Relaxed structures: Cd in Ni

A learned potential found and relaxed each structure, and DFT relaxed its atoms further wherever its forces called for that.

Bulk Ni with one Cd atom (CdNi107), relaxed in r2SCAN:
108
Lattice="10.4352 0 0 0 10.4352 0 0 0 10.4352" pbc="T T T"
Cd 0.001 0.003 0.006
Ni 3.475 0.003 0.006
Ni 6.963 0.003 0.006
Ni 5.219 1.743 0.006
Ni 1.801 1.802 0.006
Ni 8.636 1.802 0.006
Ni 0.001 3.476 0.006
Ni 3.5 3.502 0.006
Ni 6.937 3.502 0.006
Ni 1.742 5.22 0.006
Ni 5.219 5.22 0.006
Ni 8.696 5.22 0.006
Ni 3.5 6.939 0.006
Ni 6.937 6.939 0.006
Ni 0.001 6.964 0.006
Ni 1.801 8.638 0.006
Ni 8.636 8.638 0.006
Ni 5.219 8.697 0.006
Ni 5.219 0.003 1.746
Ni 0.001 5.22 1.746
Ni 1.801 0.003 1.806
Ni 8.636 0.003 1.806
Ni 0.001 1.802 1.806
Ni 3.492 1.75 1.753
Ni 6.945 1.75 1.753
Ni 1.749 3.494 1.753
Ni 5.219 3.485 1.751
Ni 8.689 3.494 1.753
Ni 3.484 5.22 1.751
Ni 6.953 5.22 1.751
Ni 1.749 6.947 1.753
Ni 8.689 6.947 1.753
Ni 5.219 6.955 1.751
Ni 0.001 8.638 1.806
Ni 3.492 8.69 1.753
Ni 6.945 8.69 1.753
Ni 0.001 0.003 3.479
Ni 3.5 0.003 3.505
Ni 6.937 0.003 3.505
Ni 5.219 1.748 3.489
Ni 1.749 1.75 3.497
Ni 8.689 1.75 3.497
Ni 0.001 3.502 3.505
Ni 3.483 3.484 3.488
Ni 6.954 3.484 3.488
Ni 1.746 5.22 3.489
Ni 5.219 5.22 3.488
Ni 8.691 5.22 3.489
Ni 0.001 6.939 3.505
Ni 3.483 6.956 3.488
Ni 6.954 6.956 3.488
Ni 1.749 8.69 3.497
Ni 5.219 8.692 3.489
Ni 8.689 8.69 3.497
Ni 1.742 0.003 5.223
Ni 5.219 0.003 5.223
Ni 8.696 0.003 5.223
Ni 0.001 1.743 5.223
Ni 3.484 1.748 5.223
Ni 6.953 1.748 5.223
Ni 1.746 3.485 5.223
Ni 5.219 3.485 5.223
Ni 8.691 3.485 5.223
Ni 0.001 5.22 5.223
Ni 3.483 5.22 5.223
Ni 6.954 5.22 5.223
Ni 1.746 6.955 5.223
Ni 5.219 6.956 5.223
Ni 8.691 6.955 5.223
Ni 0.001 8.697 5.223
Ni 3.484 8.692 5.223
Ni 6.953 8.692 5.223
Ni 3.5 0.003 6.942
Ni 6.937 0.003 6.942
Ni 1.749 1.75 6.95
Ni 8.689 1.75 6.95
Ni 0.001 3.502 6.942
Ni 0.001 6.939 6.942
Ni 1.749 8.69 6.95
Ni 8.689 8.69 6.95
Ni 0.001 0.003 6.967
Ni 5.219 1.748 6.958
Ni 3.483 3.484 6.959
Ni 6.954 3.484 6.959
Ni 1.746 5.22 6.958
Ni 5.219 5.22 6.959
Ni 8.691 5.22 6.958
Ni 3.483 6.956 6.959
Ni 6.954 6.956 6.959
Ni 5.219 8.692 6.958
Ni 1.801 0.003 8.641
Ni 8.636 0.003 8.641
Ni 0.001 1.802 8.641
Ni 0.001 8.638 8.641
Ni 5.219 0.003 8.701
Ni 3.492 1.75 8.693
Ni 6.945 1.75 8.693
Ni 1.749 3.494 8.693
Ni 5.219 3.485 8.696
Ni 8.689 3.494 8.693
Ni 0.001 5.22 8.701
Ni 3.484 5.22 8.696
Ni 6.953 5.22 8.696
Ni 1.749 6.947 8.693
Ni 8.689 6.947 8.693
Ni 5.219 6.955 8.696
Ni 3.492 8.69 8.693
Ni 6.945 8.69 8.693

A periodic bicrystal of Ni with high-angle grain boundaries, with one Cd atom (CdNi87), relaxed in r2SCAN:
88
Lattice="6.9568 0 0 0 7.7779 0 -0.029 1.4908 17.7698" pbc="T T T"
Ni 0.013 0.516 0.01
Ni 3.491 0.524 0.017
Ni 1.75 2.055 0.867
Ni 5.23 2.055 0.867
Ni 0.012 5.943 0.869
Ni 3.49 5.94 0.858
Ni 0.012 3.616 1.385
Ni 3.491 3.608 1.381
Ni 1.752 7.503 1.395
Ni 5.229 7.503 1.395
Ni 0.007 1.227 2.483
Ni 3.486 1.227 2.483
Ni 1.75 5.114 2.479
Ni 5.221 5.114 2.48
Ni 0.002 3.579 3.556
Ni 3.481 3.582 3.555
Ni 1.742 7.466 3.564
Ni 5.22 7.466 3.564
Ni 1.742 2.018 4.116
Ni 5.22 2.018 4.116
Ni 0.003 5.905 4.117
Ni 3.481 5.905 4.122
Ni 1.74 4.367 4.948
Ni 5.221 4.367 4.948
Ni 0.002 0.477 4.951
Ni 3.48 0.477 4.952
Ni 0.001 2.776 5.762
Ni 3.479 2.776 5.759
Ni 1.741 6.662 5.768
Ni 5.217 6.662 5.768
Ni 1.739 1.232 6.496
Ni 5.218 1.232 6.496
Ni 0 5.12 6.501
Ni 3.479 5.118 6.504
Ni 1.74 3.567 7.269
Ni 5.216 3.567 7.269
Ni 0 7.454 7.267
Ni 3.478 7.453 7.274
Ni -0.001 2.004 8.064
Ni 3.477 2.008 8.056
Ni 1.742 5.888 8.075
Ni 5.212 5.888 8.075
Ni -0.002 4.336 8.83
Ni 3.476 4.333 8.848
Ni 1.74 8.229 8.823
Ni 5.213 8.229 8.823
Ni 1.738 2.793 9.577
Ni 5.214 2.793 9.577
Ni -0.003 6.666 9.564
Ni 3.476 6.683 9.596
Ni -0.004 1.206 10.367
Ni 3.475 1.236 10.368
Ni 1.735 5.083 10.403
Ni 5.214 5.084 10.403
Ni 1.692 7.426 11.146
Ni 5.256 7.426 11.147
Ni 3.474 3.52 11.248
Ni -0.005 3.584 11.2
Ni 1.656 2.025 11.809
Ni 5.292 2.025 11.809
Ni 3.474 5.816 11.804
Ni -0.004 5.882 11.82
Ni 1.714 4.343 12.909
Ni 5.226 4.343 12.909
Ni -0.009 8.22 12.911
Cd 3.47 8.235 12.909
Ni 1.65 2.012 14.026
Ni 5.282 2.013 14.026
Ni 3.466 5.81 14.026
Ni -0.013 5.87 14.012
Ni 3.466 3.505 14.551
Ni -0.012 3.569 14.599
Ni 1.683 7.408 14.655
Ni 5.249 7.408 14.656
Ni 1.725 5.07 15.421
Ni 5.205 5.069 15.421
Ni -0.014 8.97 15.46
Ni 3.465 9.001 15.459
Ni 3.464 6.666 16.241
Ni 1.725 2.776 16.263
Ni 5.203 2.776 16.263
Ni -0.014 6.652 16.274
Ni 3.463 4.306 16.933
Ni -0.015 4.306 16.952
Ni 1.728 8.198 16.963
Ni 5.199 8.198 16.963
Ni 1.727 5.891 17.766
Ni 5.198 5.891 17.766

A periodic bicrystal of Ni with high-angle grain boundaries, with one Cd atom (CdNi87), relaxed in r2SCAN:
88
Lattice="6.9568 0 0 0 7.7779 0 -0.029 1.4908 17.7698" pbc="T T T"
Ni 0.013 0.422 0.026
Ni 1.753 4.299 0.006
Ni 5.23 4.299 0.006
Ni 1.753 1.962 0.834
Ni 5.227 1.962 0.834
Ni 3.49 5.848 0.867
Ni 0.012 5.853 0.862
Ni 0.012 3.511 1.389
Ni 3.491 3.509 1.393
Ni 1.761 7.412 1.397
Ni 5.221 7.412 1.397
Ni 0.007 1.201 2.483
Ni 3.486 1.201 2.479
Ni 1.744 5.083 2.486
Ni 5.227 5.083 2.486
Ni 0.003 3.615 3.567
Ni 3.481 3.613 3.567
Ni 1.741 7.507 3.569
Ni 5.221 7.507 3.569
Ni 1.742 2.051 4.12
Ni 5.22 2.051 4.12
Ni 0.003 5.94 4.115
Ni 3.481 5.939 4.114
Ni 0.002 0.522 4.961
Ni 3.48 0.521 4.962
Ni 1.741 4.409 4.961
Ni 5.219 4.409 4.961
Ni 0.001 2.826 5.778
Ni 3.479 2.827 5.777
Ni 1.74 6.717 5.773
Ni 5.219 6.717 5.773
Ni 1.739 1.289 6.518
Ni 5.218 1.289 6.518
Ni 0 5.178 6.512
Ni 3.479 5.178 6.511
Ni 1.739 3.626 7.288
Ni 5.217 3.626 7.288
Ni 0 7.519 7.285
Ni 3.478 7.518 7.286
Ni -0.001 2.066 8.095
Ni 3.477 2.066 8.092
Ni 1.738 5.96 8.079
Ni 5.216 5.96 8.079
Ni -0.002 4.409 8.846
Ni 3.476 4.41 8.849
Ni 1.739 8.3 8.863
Ni 5.214 8.301 8.863
Ni 1.741 2.862 9.605
Ni 5.211 2.862 9.605
Ni -0.002 6.766 9.589
Ni 3.476 6.758 9.596
Ni -0.003 1.277 10.441
Ni 3.475 1.292 10.434
Ni 1.737 5.176 10.396
Ni 5.213 5.175 10.395
Ni -0.004 3.621 11.189
Ni 3.474 3.636 11.231
Ni 1.753 7.525 11.24
Ni 5.194 7.525 11.238
Ni 3.475 5.949 11.82
Ni -0.005 5.985 11.791
Ni 1.737 2.094 11.861
Ni 5.213 2.094 11.86
Ni 1.606 4.496 12.801
Ni 5.335 4.493 12.799
Ni -0.01 8.138 12.888
Ni 3.47 8.271 12.924
Ni 1.567 1.777 14.025
Ni 5.365 1.776 14.025
Ni -0.013 5.812 14.022
Ni 3.465 5.937 14
Cd 3.467 3.389 14.189
Ni -0.013 3.48 14.539
Ni 1.698 7.329 14.588
Ni 5.233 7.329 14.588
Ni 1.724 5.009 15.416
Ni 5.205 5.01 15.416
Ni 3.465 8.827 15.41
Ni -0.014 8.849 15.524
Ni 1.71 2.665 16.241
Ni 5.218 2.665 16.241
Ni 3.464 6.543 16.266
Ni -0.015 6.56 16.27
Ni -0.015 4.209 16.929
Ni 3.463 4.198 16.925
Ni 1.742 8.085 16.962
Ni 5.184 8.085 16.962
Ni 3.462 1.911 17.749

A periodic bicrystal of Ni with high-angle grain boundaries, with one Cd atom (CdNi87), relaxed in r2SCAN:
88
Lattice="6.9568 0 0 0 7.7779 0 -0.029 1.4908 17.7698" pbc="T T T"
Ni 1.775 1.959 0.82
Ni 5.205 1.959 0.819
Ni 3.49 5.847 0.809
Ni 0.012 5.862 0.761
Ni 0.011 3.487 1.335
Ni 3.491 3.535 1.369
Ni 1.752 7.387 1.398
Ni 5.23 7.388 1.397
Ni 0.007 1.312 2.447
Ni 1.608 4.977 2.365
Ni 5.364 4.981 2.363
Ni 3.486 1.166 2.486
Ni 3.48 3.475 3.545
Ni 0.003 3.609 3.568
Ni 1.576 7.63 3.567
Ni 5.388 7.631 3.567
Cd 3.483 6.021 3.778
Ni 0.003 5.931 4.145
Ni 1.715 2.078 4.171
Ni 5.248 2.079 4.171
Ni 3.48 0.582 4.966
Ni 1.741 4.401 4.975
Ni 5.22 4.4 4.975
Ni 0.002 0.564 5.076
Ni 0.001 2.848 5.812
Ni 3.479 2.861 5.811
Ni 1.727 6.74 5.788
Ni 5.232 6.74 5.788
Ni 0 5.185 6.533
Ni 3.479 5.193 6.535
Ni 1.755 1.306 6.559
Ni 5.203 1.306 6.559
Ni 1.742 3.638 7.315
Ni 5.214 3.638 7.315
Ni 0 7.519 7.333
Ni 3.478 7.517 7.292
Ni -0.001 2.066 8.117
Ni 3.477 2.066 8.124
Ni 1.74 5.955 8.102
Ni 5.214 5.955 8.102
Ni -0.002 4.401 8.873
Ni 3.477 4.397 8.887
Ni 1.739 8.284 8.884
Ni 5.214 8.285 8.884
Ni 1.735 2.85 9.624
Ni 5.217 2.85 9.624
Ni -0.002 6.737 9.624
Ni 3.476 6.738 9.616
Ni -0.003 1.253 10.439
Ni 3.475 1.253 10.442
Ni 1.734 5.145 10.433
Ni 5.216 5.145 10.433
Ni -0.004 3.599 11.258
Ni 3.474 3.598 11.257
Ni 1.735 7.486 11.263
Ni 5.213 7.486 11.263
Ni 1.733 2.038 11.84
Ni 5.216 2.038 11.84
Ni -0.004 5.926 11.835
Ni 3.475 5.926 11.832
Ni 1.731 4.345 12.905
Ni 5.208 4.345 12.905
Ni -0.009 8.234 12.913
Ni 3.469 8.235 12.911
Ni 1.726 1.907 14.014
Ni 5.204 1.907 14.014
Ni -0.013 5.795 14.006
Ni 3.465 5.798 14.004
Ni -0.013 3.467 14.518
Ni 3.466 3.47 14.522
Ni 1.726 7.36 14.526
Ni 5.205 7.36 14.526
Ni 1.726 4.997 15.387
Ni 5.203 4.997 15.387
Ni -0.014 8.893 15.404
Ni 3.464 8.892 15.399
Ni 1.727 2.688 16.228
Ni 5.2 2.688 16.228
Ni -0.015 6.58 16.208
Ni 3.463 6.58 16.214
Ni -0.015 4.211 16.894
Ni 3.463 4.219 16.907
Ni 1.728 8.112 16.913
Ni 5.198 8.112 16.912
Ni 1.723 5.796 17.72
Ni 5.2 5.797 17.719
Ni -0.016 1.923 17.761
Ni 3.462 1.903 17.754

A periodic bicrystal of Ni with high-angle grain boundaries, with one Cd atom (CdNi95), relaxed in r2SCAN:
96
Lattice="7.3788 0 0 0 7.3788 0 0 0 19.0574" pbc="T T T"
Ni 0.616 0.79 0.358
Ni 3.079 0.784 0.374
Ni 5.532 0.784 0.374
Ni 1.844 2.875 0.903
Ni 4.305 2.876 0.907
Ni 6.767 2.875 0.903
Ni 0.616 4.907 1.517
Ni 3.073 4.901 1.514
Ni 5.538 4.901 1.514
Ni 1.845 6.939 2.109
Ni 4.305 6.936 2.109
Ni 6.766 6.939 2.109
Ni 0.616 1.641 2.61
Ni 3.076 1.643 2.616
Ni 5.535 1.643 2.616
Ni 1.846 3.693 3.238
Ni 4.305 3.696 3.237
Ni 6.765 3.693 3.238
Ni 0.616 5.692 3.882
Ni 3.076 5.693 3.885
Ni 5.535 5.693 3.885
Ni 4.305 0.449 4.365
Ni 1.846 0.45 4.363
Ni 6.765 0.45 4.363
Ni 0.616 2.431 4.863
Ni 3.077 2.432 4.866
Ni 5.534 2.432 4.866
Ni 1.847 6.162 5.91
Ni 4.305 6.162 5.913
Ni 6.764 6.162 5.91
Ni 0.616 4.172 6.37
Ni 3.076 4.171 6.374
Ni 5.534 4.171 6.374
Ni 1.846 2.072 6.902
Ni 4.305 2.068 6.908
Ni 6.765 2.072 6.902
Ni 0.616 0.072 7.519
Ni 3.077 0.069 7.531
Ni 5.534 0.069 7.531
Ni 1.847 5.383 8.139
Ni 4.305 5.38 8.142
Ni 6.764 5.383 8.139
Ni 0.616 3.318 8.659
Ni 3.076 3.315 8.662
Ni 5.535 3.315 8.662
Ni 1.848 1.297 9.254
Ni 4.305 1.294 9.276
Ni 6.763 1.297 9.254
Ni 0.616 6.636 9.822
Ni 3.08 6.63 9.842
Ni 5.531 6.63 9.842
Ni 1.846 4.543 10.398
Ni 4.305 4.539 10.401
Ni 6.765 4.543 10.398
Ni 0.616 2.525 11.008
Ni 3.074 2.526 11.025
Ni 5.537 2.526 11.025
Ni 1.855 0.5 11.55
Ni 4.305 0.495 11.608
Ni 6.756 0.5 11.55
Ni 0.616 5.793 12.053
Ni 3.085 5.77 12.092
Ni 5.526 5.77 12.092
Ni 1.833 3.748 12.764
Ni 4.305 3.744 12.756
Ni 6.778 3.748 12.764
Ni 0.616 1.682 13.356
Ni 3.077 1.758 13.431
Ni 5.534 1.758 13.431
Ni 1.881 7.015 13.732
Ni 6.73 7.015 13.732
Ni 4.305 6.981 13.843
Ni 0.616 5.221 14.343
Ni 3.068 5.014 14.397
Ni 5.543 5.014 14.397
Ni 1.906 1.045 15.458
Ni 6.705 1.045 15.458
Ni 4.305 1.182 15.476
Cd 0.616 3.187 15.618
Ni 3.138 3.211 15.91
Ni 5.473 3.211 15.91
Ni 4.305 5.335 16.456
Ni 1.866 5.394 16.453
Ni 6.745 5.394 16.453
Ni 0.616 7.344 17.132
Ni 3.094 7.332 17.151
Ni 5.516 7.332 17.151
Ni 1.857 2.015 17.704
Ni 4.305 2.021 17.712
Ni 6.754 2.015 17.704
Ni 0.616 4.104 18.213
Ni 3.069 4.093 18.205
Ni 5.542 4.093 18.205
Ni 1.847 6.118 18.845
Ni 6.764 6.118 18.845
Ni 4.305 6.105 18.85

A periodic bicrystal of Ni with high-angle grain boundaries, with one Cd atom (CdNi95), relaxed in r2SCAN:
96
Lattice="7.3788 0 0 0 7.3788 0 0 0 19.0574" pbc="T T T"
Ni 0.615 0.852 0.316
Ni 3.077 0.852 0.316
Ni 5.535 0.852 0.325
Ni 1.846 2.944 0.868
Ni 4.308 2.943 0.867
Ni 6.762 2.943 0.867
Ni 5.535 4.995 1.447
Ni 0.616 4.989 1.453
Ni 3.075 4.989 1.453
Ni 1.846 7.004 2.057
Ni 4.303 7.011 2.076
Ni 6.767 7.011 2.076
Ni 0.614 1.705 2.563
Ni 3.077 1.705 2.563
Ni 5.535 1.705 2.583
Ni 1.846 3.782 3.169
Ni 4.32 3.796 3.156
Ni 6.75 3.796 3.156
Ni 5.535 5.778 3.846
Ni 0.62 5.77 3.859
Ni 3.072 5.77 3.859
Ni 1.846 0.52 4.303
Ni 4.303 0.512 4.363
Ni 6.767 0.512 4.363
Ni 5.535 2.521 4.814
Ni 0.56 2.566 4.753
Ni 3.132 2.566 4.753
Ni 1.846 6.207 5.921
Ni 4.318 6.169 5.907
Ni 6.753 6.169 5.907
Ni 5.535 4.15 6.41
Ni 0.6 4.2 6.375
Ni 3.091 4.2 6.375
Cd 1.846 1.865 6.792
Ni 4.366 1.991 6.87
Ni 6.704 1.991 6.87
Ni 0.555 7.277 7.65
Ni 3.137 7.277 7.65
Ni 5.535 7.364 7.584
Ni 1.846 5.285 8.179
Ni 4.32 5.278 8.183
Ni 6.751 5.278 8.183
Ni 0.601 3.243 8.706
Ni 3.091 3.243 8.706
Ni 5.535 3.226 8.69
Ni 1.846 1.185 9.348
Ni 4.303 1.211 9.297
Ni 6.768 1.211 9.297
Ni 0.615 6.527 9.912
Ni 3.077 6.527 9.912
Ni 5.535 6.549 9.889
Ni 1.846 4.46 10.449
Ni 4.312 4.466 10.457
Ni 6.758 4.466 10.457
Ni 0.615 2.432 11.04
Ni 3.077 2.432 11.04
Ni 5.535 2.43 11.034
Ni 4.304 0.4 11.632
Ni 6.767 0.4 11.632
Ni 1.846 0.394 11.652
Ni 0.616 5.71 12.162
Ni 3.076 5.71 12.162
Ni 5.535 5.716 12.153
Ni 1.846 3.653 12.768
Ni 4.307 3.653 12.772
Ni 6.764 3.653 12.772
Ni 5.535 1.649 13.384
Ni 0.615 1.652 13.388
Ni 3.077 1.652 13.388
Ni 1.846 6.926 13.93
Ni 4.305 6.93 13.922
Ni 6.766 6.93 13.922
Ni 0.616 4.936 14.388
Ni 3.076 4.936 14.388
Ni 5.535 4.943 14.384
Ni 1.846 1.299 15.426
Ni 4.307 1.297 15.425
Ni 6.763 1.297 15.425
Ni 0.615 3.276 15.935
Ni 3.076 3.276 15.935
Ni 5.535 3.279 15.931
Ni 1.846 5.409 16.41
Ni 4.306 5.411 16.41
Ni 6.765 5.411 16.41
Ni 0.617 0.031 17.046
Ni 3.075 0.031 17.046
Ni 5.535 0.031 17.053
Ni 1.846 2.085 17.676
Ni 4.307 2.085 17.676
Ni 6.764 2.085 17.676
Ni 0.615 4.168 18.186
Ni 3.077 4.168 18.186
Ni 5.535 4.171 18.182
Ni 1.846 6.2 18.775
Ni 4.305 6.204 18.777
Ni 6.766 6.204 18.777

A periodic bicrystal of Ni with high-angle grain boundaries, with one Cd atom (CdNi95), relaxed in r2SCAN:
96
Lattice="7.3788 0 0 0 7.3788 0 0 0 19.0574" pbc="T T T"
Ni 0.616 0.834 0.321
Ni 3.076 0.834 0.321
Ni 5.535 0.835 0.326
Ni 1.846 2.908 0.889
Ni 4.307 2.909 0.892
Ni 6.764 2.909 0.892
Ni 0.615 4.943 1.469
Ni 3.076 4.943 1.469
Ni 5.535 4.943 1.473
Ni 1.846 6.99 2.05
Ni 4.306 6.987 2.055
Ni 6.764 6.987 2.055
Ni 0.614 1.669 2.599
Ni 3.077 1.669 2.599
Ni 5.535 1.669 2.609
Ni 1.846 3.722 3.213
Ni 4.306 3.724 3.224
Ni 6.764 3.724 3.224
Ni 0.63 5.748 3.78
Ni 3.062 5.748 3.78
Ni 5.535 5.743 3.796
Ni 1.846 0.463 4.354
Ni 4.303 0.452 4.36
Ni 6.768 0.452 4.36
Ni 0.617 2.449 4.854
Ni 3.074 2.449 4.854
Ni 5.535 2.44 4.875
Ni 4.244 5.994 5.791
Ni 6.826 5.994 5.791
Ni 1.846 6.102 5.866
Ni 0.656 4.129 6.428
Ni 3.036 4.129 6.428
Ni 5.535 4.145 6.421
Ni 1.846 2.025 6.908
Ni 4.246 2.164 6.932
Ni 6.825 2.164 6.932
Cd 5.535 0.075 7.347
Ni 0.671 0.012 7.518
Ni 3.021 0.012 7.518
Ni 4.282 5.307 8.166
Ni 6.788 5.307 8.166
Ni 1.846 5.352 8.171
Ni 0.634 3.276 8.722
Ni 3.058 3.276 8.722
Ni 5.535 3.272 8.714
Ni 1.846 1.24 9.279
Ni 4.283 1.258 9.316
Ni 6.788 1.258 9.316
Ni 0.609 6.589 9.866
Ni 3.082 6.589 9.866
Ni 5.535 6.574 9.894
Ni 1.846 4.522 10.45
Ni 4.305 4.508 10.446
Ni 6.766 4.508 10.446
Ni 0.623 2.476 11.045
Ni 3.069 2.476 11.045
Ni 5.535 2.474 11.039
Ni 1.846 0.438 11.619
Ni 4.306 0.441 11.625
Ni 6.765 0.441 11.625
Ni 0.613 5.755 12.146
Ni 3.079 5.755 12.146
Ni 5.535 5.747 12.157
Ni 1.846 3.693 12.765
Ni 4.306 3.691 12.773
Ni 6.765 3.691 12.773
Ni 0.617 1.687 13.397
Ni 3.075 1.687 13.397
Ni 5.535 1.684 13.394
Ni 1.846 6.957 13.901
Ni 4.305 6.956 13.907
Ni 6.765 6.956 13.907
Ni 0.618 4.972 14.389
Ni 3.074 4.972 14.389
Ni 5.535 4.97 14.392
Ni 1.846 1.281 15.435
Ni 4.306 1.284 15.436
Ni 6.764 1.284 15.436
Ni 0.616 3.269 15.918
Ni 3.076 3.269 15.918
Ni 5.535 3.27 15.922
Ni 1.846 5.385 16.427
Ni 4.305 5.385 16.429
Ni 6.765 5.385 16.429
Ni 0.615 0.009 17.06
Ni 3.076 0.009 17.06
Ni 5.535 0.01 17.061
Ni 1.846 2.071 17.677
Ni 4.306 2.072 17.679
Ni 6.765 2.072 17.679
Ni 0.616 4.139 18.198
Ni 3.076 4.139 18.198
Ni 5.535 4.14 18.2
Ni 1.846 6.172 18.788
Ni 4.306 6.172 18.79
Ni 6.765 6.172 18.79

A periodic bicrystal of Ni with high-angle grain boundaries, with one Cd atom (CdNi99), relaxed in r2SCAN:
100
Lattice="7.3788 -2.4596 0 2.4596 7.3788 0 0 0 17.9104" pbc="T T T"
Ni 0.502 0.25 0.025
Ni 2.954 0.263 0.033
Ni 5.406 0.275 0.025
Ni 7.886 0.27 0.025
Ni 2.943 2.715 0.034
Ni 5.422 2.712 0.034
Ni 7.873 2.722 0.033
Ni 2.946 5.193 0.034
Ni 5.425 5.19 0.034
Ni 7.861 5.175 0.025
Ni 6.644 -0.967 1.715
Ni 4.184 3.952 1.722
Ni 4.173 -0.951 1.778
Ni 1.735 1.477 1.778
Ni 4.167 1.479 1.779
Ni 6.659 1.503 1.778
Ni 6.657 3.936 1.779
Ni 9.087 3.942 1.778
Ni 1.711 3.969 1.779
Ni 4.2 6.425 1.779
Ni 7.877 0.203 3.448
Ni 0.435 0.26 3.448
Ni 5.473 0.266 3.448
Ni 5.356 2.718 3.449
Ni 2.95 2.78 3.449
Ni 5.418 5.124 3.449
Ni 3.012 5.186 3.449
Ni 7.87 5.242 3.448
Ni 2.954 0.263 3.664
Ni 7.873 2.722 3.664
Ni 6.644 -0.967 5.314
Ni 4.184 3.952 5.308
Ni 1.276 -0.021 5.529
Ni 4.633 0.547 5.529
Ni 8.157 1.044 5.529
Ni 2.669 1.938 5.528
Ni 6.198 2.437 5.528
Ni 7.59 4.401 5.529
Ni 2.17 5.467 5.528
Ni 5.699 5.967 5.528
Ni 4.941 -1.206 7.202
Ni 6.405 0.736 7.202
Ni 0.967 1.731 7.202
Ni 4.424 2.25 7.195
Ni 2.482 3.712 7.195
Ni 5.886 4.192 7.195
Ni 9.342 4.709 7.202
Ni 3.944 5.654 7.195
Ni 2.954 0.263 7.26
Ni 7.873 2.722 7.26
Ni 1.222 0.011 8.946
Ni 4.687 0.515 8.946
Ni 8.126 0.99 8.946
Ni 2.715 2.004 8.943
Ni 6.133 2.483 8.943
Ni 4.184 3.952 8.946
Ni 7.621 4.455 8.946
Ni 2.235 5.421 8.943
Ni 5.653 5.901 8.943
Ni 6.644 -0.967 8.958
Ni 2.954 0.263 10.648
Ni 7.873 2.722 10.648
Ni 4.904 -1.214 10.668
Ni 6.396 0.773 10.668
Ni 1.004 1.74 10.668
Ni 4.407 2.251 10.707
Ni 2.482 3.729 10.707
Ni 5.885 4.175 10.707
Ni 9.351 4.672 10.668
Ni 3.961 5.654 10.707
Ni 1.355 -0.079 12.422
Ni 4.553 0.605 12.422
Ni 8.215 1.124 12.422
Ni 2.632 1.965 12.396
Ni 6.171 2.401 12.396
Ni 7.532 4.321 12.422
Ni 2.196 5.504 12.396
Ni 5.736 5.94 12.396
Cd 6.644 -0.967 12.634
Ni 4.184 3.952 12.619
Ni 2.954 0.263 14.298
Ni 7.873 2.722 14.298
Ni 5.36 2.726 14.497
Ni 2.958 2.776 14.497
Ni 5.41 5.128 14.497
Ni 3.008 5.179 14.497
Ni 0.487 0.234 14.559
Ni 5.421 0.292 14.559
Ni 7.902 0.255 14.559
Ni 7.844 5.19 14.559
Ni 4.163 -0.952 16.193
Ni 6.644 -0.967 16.238
Ni 1.745 1.478 16.193
Ni 4.161 1.497 16.2
Ni 6.659 1.513 16.193
Ni 6.639 3.93 16.2
Ni 9.088 3.932 16.193
Ni 1.729 3.975 16.2
Ni 4.184 3.952 16.246
Ni 4.206 6.407 16.2
